Relaxed surfaces of Y2Hf2O7 (Fd-3m)

Miller indices refer to the conventional cell with roughly a = 10.4 Å. A slab's termination, or an adsorbate's site, needn't be the most stable one. Unless it was free, the lattice is the bulk crystal's, which may come from another functional.

A (331) slab (20 Hf, 70 O and 20 Y atoms), relaxed in r2SCAN with the first 43 atoms held:
110
Lattice="7.3942 0 0 3.6971 16.1153 0 0 0 27.7187" pbc="T T F"
O 3.426 2.607 11.848
O 7.666 2.607 11.848
O 5.546 8.431 12.096
O 1.849 8.058 12.184
O 3.968 0.062 12.448
O 7.123 0.062 12.448
Y 3.697 6.785 12.484
Y 7.394 6.785 12.484
O 3.426 13.509 12.52
O 7.666 13.509 12.52
Y 5.546 14.843 12.484
Hf 9.243 14.843 12.484
O 5.546 5.513 12.784
O 1.849 5.14 12.872
O 3.968 10.964 13.119
O 7.123 10.964 13.119
O 5.546 2.595 13.471
Hf 3.697 1.696 13.683
Hf 7.394 1.696 13.683
Hf 5.546 9.754 13.683
Y 9.243 9.754 13.683
O 1.849 0.798 13.895
O 3.968 8.544 14.247
O 7.123 8.544 14.247
O 9.243 14.368 14.495
O 5.546 13.995 14.583
O 3.426 5.999 14.847
O 7.666 5.999 14.847
O 3.426 3.33 14.919
O 7.666 3.33 14.919
Hf 1.849 4.665 14.883
Y 5.546 4.665 14.883
Y 3.697 12.723 14.883
Y 7.394 12.723 14.883
O 9.243 11.45 15.183
O 5.546 11.077 15.271
O 3.968 0.786 15.518
O 7.123 0.786 15.518
O 9.243 8.532 15.87
Hf 3.697 7.634 16.082
Hf 7.394 7.634 16.082
Y 5.546 15.691 16.082
Hf 9.243 15.691 16.082
O 7.597 3.302 7.126
O 3.786 4.591 7.345
O 3.485 2.006 7.745
Y 5.445 3.088 7.719
Hf 2.046 3.44 7.796
O 7.439 15.191 8.412
O 1.743 5.51 8.519
O 3.604 15.409 8.459
O 5.586 7.227 8.571
Hf 3.94 5.911 8.932
Hf 9.241 14.305 8.918
Hf 7.283 5.982 9.141
Y 5.403 14.156 9.058
O 5.663 4.743 9.15
O 3.37 12.979 9.484
O 1.701 2.633 9.586
O 8.018 12.85 9.59
O 5.575 2.089 9.706
Y 3.638 0.877 9.758
O 3.556 7.586 10.102
Hf 5.523 8.759 10.095
O 4.084 10.166 10.117
O 6.973 10.158 10.112
Y 7.333 0.816 10.233
O 7.506 7.614 10.214
Y 9.269 9.095 10.308
O 9.222 15.466 10.464
O 5.539 15.773 10.457
O 3.555 4.976 10.672
O 7.552 5.063 10.857
O 5.559 12.851 10.971
Hf 3.712 11.898 11.203
Hf 7.387 11.88 11.212
Hf 1.872 3.83 11.31
Y 5.535 3.711 11.395
O 9.258 10.956 11.474
O 5.545 6.754 16.27
O 3.58 14.427 16.693
O 7.512 14.429 16.696
O 5.544 3.729 16.807
O 1.849 4.169 16.864
Y 3.655 2.556 17.241
Y 7.42 2.542 17.252
O 4.013 9.241 17.3
O 7.078 9.241 17.301
Y 9.243 10.314 17.302
O 1.846 1.233 17.417
O 5.557 0.816 17.65
O 3.791 11.86 17.579
O 7.3 11.86 17.579
Hf 5.546 10.501 17.665
O 3.279 6.636 17.806
O 7.809 6.635 17.808
Y 5.545 5.3 18.448
Hf 3.676 13.567 18.441
Hf 7.415 13.566 18.443
Hf 1.846 5.247 18.689
O 3.601 4.133 18.893
O 7.487 4.13 18.894
O 5.545 13.933 19.019
O 9.242 9.487 19.216
O 9.243 13.653 19.192
Y 3.621 8.11 19.449
Y 7.467 8.112 19.449
O 5.546 9.911 19.465
O 5.544 7.046 19.724
O 1.847 6.784 20.074
